Relaxed structures: amorphous Nb50Hf23La19Al8 oxide

A learned potential made each cell by melting and quenching, and DFT then relaxed it at 0 K.

A cell of the glass, with its volume free (Al2Hf8La6Nb16O68), relaxed in r2SCAN+rVV10:
100
Lattice="11.1063 0 0 0 11.1063 0 0 0 11.1063" pbc="T T T"
O 6.117 9.303 0.014
Hf 1.435 3.47 0.123
O 8.585 10.521 0.112
O 8.355 4.88 0.179
O 3.386 9.798 0.16
O 6.129 3.388 0.522
O 3.085 2.478 0.628
O 0.21 10.155 0.648
O 0.488 1.593 0.681
Nb 0.274 8.27 0.702
O 5.276 0.571 0.981
Hf 6.693 5.54 1.074
Nb 7.806 9.188 1.335
O 3.394 6.697 1.539
O 10.471 6.734 1.539
Nb 4.605 10.01 1.456
Hf 9.903 4.803 1.648
O 7.037 7.457 1.626
O 0.948 4.484 1.833
O 9.408 8.772 2.197
La 4.644 2.485 2.288
O 0.959 8.41 2.534
O 8.059 5.211 2.643
O 6.805 10.037 2.597
O 5.406 4.955 2.667
O 3.294 10.734 2.709
O 9.414 0.696 2.861
O 10.081 3.189 2.888
La 0.615 0.063 2.979
O 4.644 8.543 3.013
O 1.571 2.212 3.439
Hf 3.962 6.366 3.423
O 6.987 2.603 3.472
Nb 10.502 7.513 3.482
Nb 1.079 3.917 3.737
O 10.658 5.596 3.684
Nb 8.792 2.141 3.85
O 2.747 4.826 3.912
Hf 6.967 4.689 4.277
Hf 3.331 9.516 4.366
O 10.58 9.454 4.357
O 4.153 1.685 4.497
O 2.767 7.595 4.62
La 6.682 8.6 4.579
O 5.585 6.514 4.675
O 8.921 7.543 4.657
O 8.635 3.823 4.986
O 1.828 10.591 5.054
O 0.281 7.276 5.361
O 0.451 3.816 5.53
O 9.376 1.363 5.555
O 5.488 4.019 5.59
O 4.762 9.782 5.702
O 8.129 9.815 5.947
Nb 9.751 9.069 5.998
Nb 4.568 2.456 6.051
O 7.346 5.702 6.13
La 9.787 5.444 6.231
Nb 1.893 7.032 6.437
O 3.655 6.234 6.576
Nb 5.531 5.928 6.795
Al 1.489 10.775 6.775
O 0.875 1.419 6.944
O 3.091 3.136 6.917
O 5.497 1.13 6.967
O 10.801 10.374 6.972
O 1.87 8.682 7.159
Al 4.642 10.709 7.213
Nb 9.984 1.169 7.311
O 1.067 5.557 7.405
O 9.653 7.705 7.4
Hf 1.224 3.388 7.484
O 5.939 7.64 7.452
O 2.985 11.066 7.693
O 10.159 3.073 7.958
O 8.503 0.717 8.23
O 5.298 4.855 8.301
O 9.008 5.556 8.633
O 5.359 10.172 8.716
O 7.786 9.017 8.838
Nb 8.793 7.431 9.128
O 7.135 3.17 9.198
O 11 0.449 9.294
O 1.583 2.695 9.338
Nb 5.931 8.405 9.32
O 4.695 2.026 9.536
O 4.204 7.639 9.565
Hf 9.054 3.806 9.663
La 6.878 0.641 9.899
Nb 5.458 3.663 9.876
La 2.726 0.7 9.997
O 7.073 6.932 10.014
O 2.394 5.034 10.273
O 9.902 8.006 10.472
O 8.956 1.963 10.682
Nb 3.303 6.504 10.811
O 1.628 7.65 10.774
Nb 10.235 0.604 10.918
O 10.631 4.135 10.867
O 4.991 5.448 10.902

A cell of the glass, with its volume free (Al3Hf7La6Nb17O70), relaxed in r2SCAN+rVV10:
103
Lattice="11.1069 0 0 0 11.1069 0 0 0 11.1069" pbc="T T T"
O 2.019 8.292 0.004
O 6.33 5.935 0.149
Nb 8.125 3.182 0.169
O 1.292 10.978 0.428
O 3.099 1.988 0.469
Nb 3.126 3.85 0.623
O 3.024 5.93 0.57
O 10.629 9.2 0.714
Al 8.839 8.751 0.853
O 6.993 8.302 1.025
O 7.551 1.709 1.099
O 1.358 3.9 1.208
O 8.378 4.719 1.207
O 10.238 1.038 1.412
Nb 3.776 7.472 1.492
La 0.3 6.16 1.598
La 4.047 0.418 1.94
O 4.589 4.01 1.868
Hf 7.327 6.393 1.92
O 9.2 7.34 2.108
Nb 0.012 10.634 2.12
O 3.726 9.202 2.346
O 8.954 9.978 2.353
O 5.098 6.706 2.594
O 2.169 7.228 2.591
Hf 8.3 0.82 2.734
O 1.738 10.719 2.937
O 6.249 0.573 3.033
O 8.869 2.702 3.314
O 10.345 5.107 3.293
O 0.085 8.86 3.364
O 3.293 2.137 3.474
Hf 5.083 4.536 3.744
O 6.88 5.512 3.701
O 7.397 8.129 3.671
O 10.377 0.42 3.843
Hf 2.179 8.881 3.827
Nb 9.286 8.441 3.895
Nb 9.908 3.737 4.39
O 3.084 4.763 4.439
O 0.696 3.286 4.455
O 5.765 2.877 4.578
O 7.928 0.686 4.842
O 4.029 8.061 4.781
Nb 2.458 2.885 4.869
Hf 6.055 7.35 4.907
Nb 6.001 1.062 4.996
O 9.766 7.045 4.989
O 4.57 10.976 5.005
O 1.563 7.194 5.213
O 9.388 9.593 5.388
O 4.983 5.772 5.538
Nb 9.804 0.508 5.682
O 2.142 9.708 5.741
O 1.962 1.298 5.824
O 8.808 4.5 5.804
Nb 3.076 6.345 5.888
O 9.987 2.327 5.997
Al 8.962 6.145 6.289
O 6.003 8.894 6.288
Hf 4.049 9.472 6.387
O 3.667 3.064 6.507
O 7.455 6.99 6.487
La 0.118 8.529 6.815
O 0.074 10.927 6.84
O 6.177 1.253 6.915
O 8.731 0.552 7.343
O 2.579 5.225 7.294
O 3.37 7.722 7.323
O 10.25 6.414 7.448
Nb 1.871 0.415 7.457
Al 7.163 8.431 7.596
La 8.107 2.893 7.739
O 6.04 4.158 7.807
O 3.815 10.981 7.759
O 8.826 9 8.034
Nb 4.171 3.824 8.127
O 1.489 1.706 8.625
O 1.652 9.878 8.642
O 6.498 9.88 8.612
Hf 5.537 0.624 8.822
O 8.348 5.345 8.83
O 4.628 5.683 9.015
Nb 8.688 10.684 9.013
O 4.521 2.288 9.102
O 6.647 7.553 9.118
O 0.136 7.951 9.205
O 7.441 1.119 9.391
Nb 9.943 6.435 9.404
La 2.49 6.56 9.411
Nb 6.458 5.582 9.469
O 10.401 10.916 9.645
O 2.878 4.1 9.805
O 9.54 2.899 10.078
O 6.757 3.668 10.163
O 0.147 5.489 10.278
Nb 0.878 9.519 10.345
Nb 6.178 9.035 10.507
O 9.097 7.343 10.737
O 8.072 9.86 10.708
O 5.27 10.703 10.699
La 0.555 2.056 10.773
O 4.578 8.071 10.909

A cell of the glass, with its volume free (Al3Hf7La6Nb15O65), relaxed in r2SCAN+rVV10:
96
Lattice="10.8841 0 0 0 10.8841 0 0 0 10.8841" pbc="T T T"
O 3.95 0.562 0.142
Nb 9.14 1.431 0.17
O 10.716 8.76 0.372
La 2.705 2.49 0.6
O 4.995 3.68 0.556
Nb 7.454 6.017 0.745
Nb 1.329 7.704 0.932
O 2.678 9.031 1.038
O 2.926 6.488 1.095
O 7.454 1.497 1.251
O 5.251 9.447 1.28
O 9.808 0.131 1.368
O 7.595 4.366 1.438
Nb 4.375 7.635 1.53
O 0.113 4.946 1.642
O 5.901 6.641 1.721
O 8.587 7.25 1.782
La 7.609 9.823 1.897
O 1.778 0.887 1.995
Hf 6.232 2.942 2.05
O 4.516 1.95 2.557
O 2.405 3.629 2.676
O 0.915 7.54 2.692
La 3.718 10.645 2.801
Hf 0.098 0.651 3.031
O 10.596 2.626 2.986
O 5.218 4.217 3.432
O 4.081 8.15 3.39
Hf 0.635 4.225 3.643
O 8.998 0.287 3.747
O 7.364 8.465 3.727
Hf 8.828 7.096 3.797
O 7.646 5.466 3.891
O 1.383 9.941 3.912
O 7.153 2.73 4
Nb 3.692 3.12 4.059
O 6.375 10.788 4.173
O 10.588 6.031 4.28
O 10.111 8.637 4.56
Nb 0.971 7.804 4.671
Nb 7.726 1.155 4.884
O 0.856 1.329 4.91
O 3.353 1.437 4.917
O 2.584 6.626 4.931
O 2.309 4.105 5
Nb 6.453 4.716 5.06
Al 6.873 9.345 5.134
O 3.906 10.079 5.295
O 5.312 6.122 5.413
Nb 3.982 8.123 5.467
O 10.631 3.946 5.594
Nb 2.039 10.791 5.655
O 8.514 7.123 5.842
O 4.68 3.61 5.853
O 9.177 1.724 6.042
Al 10.804 2.256 6.012
O 2.099 8.8 5.951
O 5.737 8.558 6.163
O 8.131 9.95 6.174
O 0.236 7.212 6.432
O 6.734 1.477 6.529
O 7.78 4.552 6.485
Hf 3.41 5.27 6.452
Hf 9.771 5.645 6.544
Hf 9.656 8.805 6.708
O 0.262 10.366 6.666
O 3.736 7.287 7.141
O 2.413 0.534 7.439
La 4.684 1.414 7.389
O 2.001 4.726 7.595
O 0.379 2.123 7.716
La 8.389 2.688 8.004
O 4.786 5.253 8.104
O 9.206 7.272 8.138
Al 0.859 3.721 8.332
O 10.169 4.585 8.269
La 5.787 7.443 8.375
Nb 0.757 0.021 8.606
O 10.208 9.488 8.731
O 4.887 10.104 8.666
O 6.281 2.813 8.869
O 3.66 2.945 9.151
O 2.094 9.839 9.419
Nb 5.12 4.039 9.537
O 8.383 0.79 9.58
Nb 9.565 7.947 9.907
O 0.207 0.994 10.059
O 1.132 3.773 10.086
O 6.395 5.712 10.053
Nb 3.898 9.82 10.181
O 0.566 6.594 10.291
O 4.505 7.933 10.317
O 9.028 5.994 10.42
O 7.875 8.431 10.401
O 9.403 3.254 10.588
Nb 10.615 4.851 10.765

A cell of the glass, with its volume free (Al2Hf8La6Nb16O68), relaxed in r2SCAN+rVV10:
100
Lattice="11.5569 0 0 0 11.5569 0 0 0 11.5569" pbc="T T T"
O 10.6 9.74 0.11
O 9.112 3.222 0.3
Hf 11.226 5.315 0.482
La 5.533 7.802 0.507
La 1.009 11.263 0.524
O 8.184 0.276 0.605
O 10.745 0.98 0.77
O 4.244 4.907 0.951
O 11.098 7.42 0.953
Nb 5.746 3.616 1.139
O 4.222 9.728 1.235
O 4.364 2.323 1.343
O 1.956 1.597 1.403
O 1.538 5.086 1.412
O 6.99 5.091 1.769
O 3.372 7.351 1.831
O 1.234 9.185 1.836
O 8.805 9.624 1.934
O 10.252 5.041 2.136
Nb 10.611 8.998 2.135
Hf 9.363 0.41 2.236
Hf 8.756 3.806 2.245
Nb 3.003 5.586 2.412
O 6.807 2.607 2.479
Nb 3.019 9.226 2.479
O 6.749 7.704 2.671
O 10.978 10.756 2.764
Hf 3.172 1.737 2.965
O 9.491 2.194 3.032
O 3.314 3.758 3.44
O 4.896 5.779 3.417
O 2.898 11.055 3.352
O 7.736 0.042 3.478
O 10.07 7.997 3.599
Al 6.571 1.315 3.698
Nb 6.699 6.125 3.661
O 4.854 0.985 3.798
O 8.078 4.713 4.082
O 2.551 6.15 4.227
O 3.774 8.753 4.17
La 7.707 9.38 4.304
O 1.909 1.708 4.655
O 0.987 8.193 4.961
O 5.711 10.291 5.093
Nb 4.054 10.913 5.067
Hf 3.927 4.863 5.171
O 7.141 7.151 5.223
O 6.874 2.009 5.313
O 5.936 4.781 5.406
Nb 10.828 7.783 5.517
O 10.404 5.934 5.636
Nb 7.555 3.635 5.689
O 9.423 3.24 5.83
Hf 2.788 7.941 5.783
O 9.577 9.263 5.765
O 1.106 4.249 6.058
Nb 1.884 2.482 6.295
O 4.122 6.501 6.339
O 3.107 9.861 6.348
O 4.102 0.739 6.432
O 3.51 3.389 6.485
Nb 10.765 4.305 6.589
O 11.525 2.39 7.177
O 7.612 10.063 7.172
O 11.065 8.077 7.311
La 6.291 6.544 7.365
O 7.369 4.206 7.463
O 1.918 1.093 7.705
Hf 9.534 9.403 7.84
O 2.42 7.836 7.861
O 10.897 10.977 8.148
O 10.178 4.662 8.222
O 8.155 7.78 8.257
O 5.208 8.884 8.298
Nb 3.891 0.757 8.369
O 5.817 0.315 8.596
Nb 0.001 1.069 8.611
Nb 6.59 10.186 8.731
Nb 3.284 8.801 9.13
O 3.407 10.789 9.308
O 3.741 2.218 9.425
O 8.539 10.386 9.429
O 10.097 1.931 9.569
O 10.178 8.19 9.622
La 8.217 3.655 9.656
O 7.03 5.899 9.678
Nb 8.536 6.961 10.019
O 1.035 1.106 10.158
O 3.954 7.649 10.345
O 1.601 9.224 10.299
O 0.744 6.435 10.532
O 9.604 5.586 10.68
Nb 0.134 8.133 10.735
O 6.438 9.754 10.691
O 6.303 3.317 11.024
O 0.227 3.538 11.238
Al 10.522 2.313 11.28
La 2.546 3.106 11.316
Hf 8.375 10.083 11.417
O 8 7.912 11.499

A cell of the glass, with its volume free (Al3Hf7La7Nb16O69), relaxed in r2SCAN+rVV10:
102
Lattice="11.1066 0 0 0 11.1066 0 0 0 11.1066" pbc="T T T"
O 2.814 2.665 0.151
Nb 4.66 2.461 0.341
O 6.077 6.348 0.287
O 8.161 4.999 0.437
O 0.621 1.583 0.468
O 1.496 4.921 0.535
O 3.168 7.56 0.708
O 10.397 3.657 0.837
Hf 8.565 9.779 0.809
O 10.545 10.179 0.773
Al 1.206 3.184 1.031
Nb 8.627 3.048 1.136
O 0.53 7.58 1.168
O 9.014 1.113 1.342
O 5.027 0.991 1.416
Nb 7.598 6.92 1.426
O 6.937 8.683 1.407
Al 10.754 0.628 1.544
O 2.555 10.11 1.454
Nb 2.127 6.264 1.705
O 4.831 3.431 1.883
O 9.51 6.344 2.056
O 3.586 5.626 2.535
O 9.238 8.993 2.643
O 1.204 3.267 2.786
O 8.429 3.472 2.849
O 2.92 1.14 2.948
Nb 10.629 7.815 2.911
O 0.563 0.553 3.044
O 0.89 6.092 3.196
O 7.168 6.509 3.168
Nb 2.244 10.315 3.19
Nb 4.703 1.902 3.267
O 0.912 8.961 3.587
La 10.207 4.627 4.021
O 3.753 9.573 3.97
O 5.601 0.563 4.068
Nb 1.515 2.076 4.195
O 5.898 3.219 4.347
O 3.394 2.698 4.582
O 10.661 2.162 4.709
La 3.656 5.1 4.743
O 9.97 7.169 4.658
O 8.235 0.259 4.983
O 2.918 7.365 4.965
Hf 7.28 6.978 5.096
O 6.339 8.891 5.05
O 1.976 0.313 5.187
O 1.387 3.942 5.4
O 5.353 6.646 5.418
Nb 4.329 8.375 5.456
O 7.662 5.049 5.716
Hf 6.366 10.817 5.736
Nb 9.619 0.991 5.899
Nb 6.607 3.415 6.048
O 10.604 10.305 5.993
O 8.615 2.674 6.449
O 10.259 4.609 6.449
Hf 10.405 8.272 6.443
O 4.434 10.325 6.412
O 6.274 1.595 6.639
O 8.397 7.814 6.552
O 5.016 4.206 6.698
Nb 1.388 10.98 6.929
O 0.399 1.5 7.045
O 2.75 5.791 7.036
O 0.543 6.683 7.001
Nb 1.028 4.727 7.088
O 1.383 9.019 7.071
O 4.056 8.1 7.36
O 9.028 0.386 7.665
O 6.512 10.195 7.754
Nb 9.156 4.002 7.96
Nb 2.194 7.489 8.042
O 2.749 0.22 8.118
O 2.353 3.61 8.124
O 7.162 3.677 8.244
O 9.864 8.763 8.332
Hf 4.059 4.752 8.372
Nb 4.565 10.168 8.443
O 11.089 4.427 8.748
La 7.605 8.092 8.742
Al 9.782 10.432 8.834
La 7.193 1.268 8.91
O 5.713 6.121 8.924
O 8.583 5.587 9.009
O 0.333 10.883 9.053
O 9.421 2.62 9.169
La 0.914 2.072 9.323
O 3.224 6.274 9.398
O 0.971 7.412 9.441
O 3.175 8.953 9.37
O 4.959 0.558 9.48
O 5.617 8.939 9.719
O 4.955 3.724 9.867
Hf 6.816 4.768 10.019
O 8.427 10.437 10.001
Hf 4.556 7.405 10.39
La 10.423 5.955 10.788
La 1.347 9.343 10.805
O 6.971 2.777 11.055
O 8.814 7.875 11.064

A cell of the glass, with its volume free (Al2Hf7La6Nb16O66), relaxed in r2SCAN+rVV10:
97
Lattice="10.9525 0 0 0 10.9525 0 0 0 10.9525" pbc="T T T"
O 7 0.035 0.178
O 3.66 9.348 0.155
Nb 2.755 0.223 0.288
Hf 6.582 2.31 0.331
O 9.761 10.865 0.567
O 4.566 0.592 0.667
O 1.295 1.549 0.738
Nb 5.475 9.553 0.653
La 6.284 5.778 0.775
O 0.311 8.699 0.755
O 2.516 3.871 0.864
O 8.362 2.087 1.334
O 5.347 3.512 1.409
O 5.49 7.913 1.53
O 10.704 3.563 1.667
Nb 9.309 7.749 1.676
Nb 8.444 0.273 1.839
O 10.576 6.396 1.755
O 2.032 10.468 2.006
Nb 1.432 2.803 2.212
O 2.54 7.712 2.183
O 7.982 6.633 2.323
O 7.857 9.401 2.355
O 6.438 0.932 2.531
Nb 1.219 8.902 2.52
O 4.398 5.725 2.601
Al 10.589 4.988 2.806
O 3.274 2.552 2.968
O 4.755 9.736 2.977
O 10.185 8.818 3.113
Nb 4.644 4.003 3.183
O 1.297 4.571 3.347
O 9.27 0.383 3.507
Hf 4.422 7.636 3.494
O 1.003 1.855 3.778
O 6.429 4.368 3.835
Nb 5.473 0.22 3.924
O 9.289 4.856 3.923
O 6.089 7.149 4.254
Hf 7.738 5.992 4.441
O 1.581 9.234 4.433
Nb 8.607 9.556 4.444
O 5.231 2.228 4.596
O 0.442 6.635 4.577
O 3.604 0.417 4.716
O 3.554 4.274 4.791
O 3.118 6.8 4.834
O 6.854 10.324 4.892
O 8.675 7.762 5.038
Hf 2.794 2.323 5.13
Nb 1.8 5.512 5.101
O 8.028 2.096 5.197
La 10.322 1.77 5.459
Nb 6.675 3.173 5.555
O 4.258 9.028 5.849
Nb 2.626 10 5.781
O 9.695 10.145 5.774
O 1.272 3.571 5.881
O 7.333 4.918 6.137
O 1.568 0.82 6.179
La 10.739 7.866 6.53
O 3.59 2.456 6.943
O 9.796 3.661 6.925
O 1.104 5.851 6.98
O 1.443 9.497 7.173
O 6.266 2.73 7.33
O 6.7 8.282 7.406
O 3.603 10.802 7.638
Nb 0.449 4.124 7.809
Hf 4.95 9.184 7.819
O 9.002 6.821 7.898
Hf 4.716 1.612 8.228
Hf 1.601 0.478 8.259
O 0.77 2.33 8.348
O 6.039 0.031 8.365
La 7.984 4.385 8.472
O 3.686 7.986 8.613
Nb 7.767 7.798 8.833
O 10.621 0.16 8.939
O 8.584 9.698 9.019
O 2.209 4.489 9.056
O 0.143 8.13 9.054
O 10.302 4.418 9.334
Al 7.491 0.092 9.366
O 7.958 1.782 9.52
O 6.913 6.294 9.507
O 2.987 1.384 9.604
O 5.067 2.908 9.788
O 6.026 8.886 9.963
Nb 10.438 9.528 10.014
O 1.622 10.144 10.012
La 2.343 7.488 10.202
Nb 3.478 4.038 10.279
La 10.128 2.328 10.533
O 4.139 5.718 10.557
O 7.488 4.002 10.786
O 8.875 8.056 10.809
